Relaxed surfaces of FSrS2In (Pmmn)

Miller indices refer to the conventional cell with roughly a = 4.1 Å, b = 3.9 Å, c = 13.8 Å. A slab's termination, or an adsorbate's site, needn't be the most stable one. Unless it was free, the lattice is the bulk crystal's, which may come from another functional.

A (001) slab (2 F, 2 In, 4 S and 2 Sr atoms), relaxed in r2SCAN+rVV10:
10
Lattice="3.8696 0 0 0 4.1153 0 0 0 27.0534" pbc="T T F"
S 0.967 3.086 7.67
In 0.967 1.029 8.92
S 2.902 1.029 10.696
Sr 0.967 3.086 12.094
F 0.967 1.029 13.472
F 2.902 3.086 13.581
Sr 2.902 1.029 14.959
S 0.967 3.086 16.357
In 2.902 3.086 18.134
S 2.902 1.029 19.383

A (001) slab (4 F, 4 In, 8 S and 4 Sr atoms), relaxed in r2SCAN+rVV10 with the first 12 atoms held:
20
Lattice="3.8696 0 0 0 4.1153 0 0 0 40.71" pbc="T T F"
F 0.967 1.029 13.472
F 2.902 3.086 13.581
Sr 2.902 1.029 14.958
S 0.967 3.086 16.356
In 2.902 3.086 18.131
S 2.902 1.029 19.353
S 0.967 3.086 21.357
In 0.967 1.029 22.579
S 2.902 1.029 24.354
Sr 0.967 3.086 25.752
F 0.967 1.029 27.129
F 2.902 3.086 27.238
S 0.967 3.086 7.67
In 0.967 1.029 8.92
S 2.902 1.029 10.696
Sr 0.967 3.086 12.094
Sr 2.902 1.029 28.616
S 0.967 3.086 30.014
In 2.902 3.086 31.79
S 2.902 1.029 33.04
